Relaxed structures: P4/nmm LaSF(001) on P63mc CdS(10-10)

5 cells of LaSF(001) on 3 of CdS(10-10), with [100] along [1-210]; the film is strained by +2.7% and +0.4% in the plane and −1.7% along its normal. The learned potential PET-MAD placed the film on the substrate, for up to three pairs of terminations. DFT then relaxed up to 6 Å on each side of the interface, with the rest of the substrate held and the rest of the film rigid, and the same atoms of each slab alone.

The interface (36 Cd, 30 F, 30 La and 66 S atoms), relaxed in r2SCAN+rVV10:
162
Lattice="4.1492 0 0 0 20.2823 0 0 0 53.76" pbc="T T F"
S 2.075 4.019 6.85
S 2.075 10.78 6.85
S 2.075 17.541 6.85
Cd 2.078 6.305 7.602
Cd 2.078 13.066 7.602
Cd 2.078 19.826 7.602
Cd 0 3.365 8.09
Cd 0 10.125 8.09
Cd 0 16.886 8.09
S 0.002 0.775 8.239
S 0.002 7.536 8.239
S 0.002 14.296 8.239
S 0 4.176 10.555
S 0 10.937 10.555
S 0 17.698 10.555
Cd 0 6.713 10.658
Cd 0 13.474 10.658
Cd 0 20.235 10.658
S 2.075 0.842 11.782
Cd 2.075 3.383 11.782
S 2.075 7.603 11.782
Cd 2.075 10.144 11.782
S 2.075 14.364 11.782
Cd 2.075 16.905 11.782
Cd 2.075 0.003 14.177
S 2.075 4.223 14.177
Cd 2.075 6.763 14.177
S 2.075 10.984 14.177
Cd 2.075 13.524 14.177
S 2.075 17.744 14.177
S 0 0.842 15.375
Cd 0 3.383 15.375
S 0 7.603 15.375
Cd 0 10.144 15.375
S 0 14.364 15.375
Cd 0 16.905 15.375
Cd 0 0.003 17.771
S 0 4.223 17.771
Cd 0 6.763 17.771
S 0 10.984 17.771
Cd 0 13.524 17.771
S 0 17.744 17.771
S 2.075 0.842 18.969
Cd 2.075 3.383 18.969
S 2.075 7.603 18.969
Cd 2.075 10.144 18.969
S 2.075 14.364 18.969
Cd 2.075 16.905 18.969
Cd 2.075 0.003 21.364
S 2.075 4.223 21.364
Cd 2.075 6.763 21.364
S 2.075 10.984 21.364
Cd 2.075 13.524 21.364
S 2.075 17.744 21.364
Cd 4.141 16.744 22.358
S 4.128 0.92 22.484
Cd 0.009 3.463 22.593
S 4.126 7.568 22.645
Cd 0.008 10.15 22.589
S 4.128 14.268 22.598
S 0.295 17.759 24.622
Cd 3.913 20.191 24.764
S 0.273 11.229 24.929
S 0.345 4.075 25.067
Cd 3.974 6.646 25.089
Cd 3.925 13.813 25.141
Cd 2.39 10.087 25.881
Cd 2.402 17.178 25.882
Cd 2.521 2.811 25.954
S 1.827 0.406 26.114
S 1.888 7.643 26.139
S 1.837 14.758 26.24
S 3.503 17.9 28.209
S 3.558 9.937 28.33
S 3.603 1.977 28.413
S 3.643 5.7 28.471
S 3.692 13.75 28.689
La 1.586 7.768 29.105
La 1.568 20.039 29.064
La 1.575 15.792 29.174
La 1.535 3.825 29.447
La 1.557 11.849 29.411
F 1.498 17.978 30.673
F 3.607 19.986 30.656
F 1.53 1.676 30.777
F 1.557 5.851 30.844
F 3.616 7.84 30.766
F 1.516 9.778 30.763
F 3.623 15.976 30.776
F 3.618 3.764 30.939
F 3.624 11.763 30.917
F 1.592 13.911 30.902
La 3.614 17.95 32.303
La 3.616 1.698 32.376
La 3.625 5.822 32.381
La 3.616 9.8 32.384
La 3.64 13.903 32.368
S 1.547 3.752 33.16
S 1.547 7.809 33.16
S 1.547 11.865 33.16
S 1.547 15.921 33.16
S 1.547 19.978 33.16
S 3.621 1.724 35.262
S 3.621 5.78 35.262
S 3.621 9.837 35.262
S 3.621 13.893 35.262
S 3.621 17.95 35.262
La 1.547 3.752 36.054
La 1.547 7.809 36.054
La 1.547 11.865 36.054
La 1.547 15.922 36.054
La 1.547 19.978 36.054
F 1.546 1.724 37.611
F 3.621 3.752 37.628
F 1.546 5.78 37.611
F 3.621 7.809 37.628
F 1.546 9.837 37.611
F 3.621 11.865 37.628
F 1.546 13.893 37.611
F 3.621 15.922 37.628
F 1.546 17.95 37.611
F 3.621 19.978 37.628
La 3.622 1.724 39.184
La 3.622 5.781 39.184
La 3.622 9.837 39.184
La 3.622 13.893 39.184
La 3.622 17.95 39.184
S 1.547 3.752 39.977
S 1.547 7.809 39.977
S 1.547 11.865 39.977
S 1.547 15.921 39.977
S 1.547 19.978 39.977
S 3.621 1.724 42.079
S 3.621 5.78 42.079
S 3.621 9.837 42.079
S 3.621 13.893 42.079
S 3.621 17.95 42.079
La 1.549 3.751 42.872
La 1.549 7.807 42.872
La 1.549 11.864 42.872
La 1.549 15.92 42.872
La 1.549 19.977 42.872
F 1.552 1.721 44.441
F 1.552 5.777 44.441
F 1.552 9.834 44.441
F 1.552 13.89 44.441
F 1.552 17.946 44.441
F 3.627 3.746 44.46
F 3.627 7.803 44.46
F 3.627 11.859 44.46
F 3.627 15.915 44.46
F 3.627 19.972 44.46
La 3.629 1.718 46.035
La 3.629 5.775 46.035
La 3.629 9.831 46.035
La 3.629 13.887 46.035
La 3.629 17.944 46.035
S 1.55 3.753 46.903
S 1.55 7.81 46.903
S 1.55 11.866 46.903
S 1.55 15.923 46.903
S 1.55 19.979 46.903

The strained slab of P4/nmm LaSF(001) alone (30 F, 30 La and 30 S atoms), relaxed in r2SCAN+rVV10:
90
Lattice="4.1492 0 0 0 20.2823 0 0 0 32" pbc="T T F"
S 3.62 1.732 6.749
S 3.62 5.789 6.749
S 3.62 9.845 6.749
S 3.62 13.902 6.749
S 3.62 17.958 6.749
La 1.547 3.76 7.617
La 1.547 7.817 7.617
La 1.547 11.873 7.617
La 1.547 15.93 7.617
La 1.547 19.986 7.617
F 1.546 1.732 9.168
F 3.621 3.76 9.194
F 1.546 5.789 9.168
F 3.621 7.816 9.194
F 1.546 9.845 9.168
F 3.621 11.873 9.194
F 1.546 13.901 9.168
F 3.621 15.929 9.194
F 1.546 17.958 9.168
F 3.621 19.986 9.194
La 3.621 1.732 10.739
La 3.621 5.788 10.739
La 3.621 9.845 10.739
La 3.621 13.901 10.739
La 3.621 17.958 10.739
S 1.546 3.76 11.539
S 1.546 7.817 11.539
S 1.546 11.873 11.539
S 1.546 15.93 11.539
S 1.546 19.986 11.539
S 3.621 1.732 13.641
S 3.621 5.789 13.641
S 3.621 9.845 13.641
S 3.621 13.902 13.641
S 3.621 17.958 13.641
La 1.546 3.761 14.433
La 1.546 7.817 14.433
La 1.546 11.874 14.433
La 1.546 15.93 14.433
La 1.546 19.987 14.433
F 1.546 1.732 15.99
F 3.621 3.76 16.007
F 1.546 5.789 15.99
F 3.621 7.817 16.007
F 1.546 9.845 15.99
F 3.621 11.873 16.007
F 1.546 13.902 15.99
F 3.621 15.93 16.007
F 1.546 17.958 15.99
F 3.621 19.986 16.007
La 3.621 1.732 17.563
La 3.621 5.789 17.563
La 3.621 9.845 17.563
La 3.621 13.902 17.563
La 3.621 17.958 17.563
S 1.546 3.76 18.356
S 1.546 7.817 18.356
S 1.546 11.873 18.356
S 1.546 15.93 18.356
S 1.546 19.986 18.356
S 3.621 1.732 20.458
S 3.621 5.789 20.458
S 3.621 9.845 20.458
S 3.621 13.902 20.458
S 3.621 17.958 20.458
La 1.549 3.759 21.251
La 1.549 7.816 21.251
La 1.549 11.872 21.251
La 1.549 15.928 21.251
La 1.549 19.985 21.251
F 1.551 1.729 22.82
F 3.627 3.754 22.84
F 1.551 5.785 22.82
F 3.627 7.811 22.84
F 1.551 9.842 22.82
F 3.627 11.867 22.84
F 1.551 13.898 22.82
F 3.627 15.924 22.84
F 1.551 17.955 22.82
F 3.627 19.98 22.84
La 3.629 1.726 24.414
La 3.629 5.783 24.414
La 3.629 9.839 24.414
La 3.629 13.896 24.414
La 3.629 17.952 24.414
S 1.55 3.761 25.282
S 1.55 7.818 25.282
S 1.55 11.874 25.282
S 1.55 15.931 25.282
S 1.55 19.987 25.282
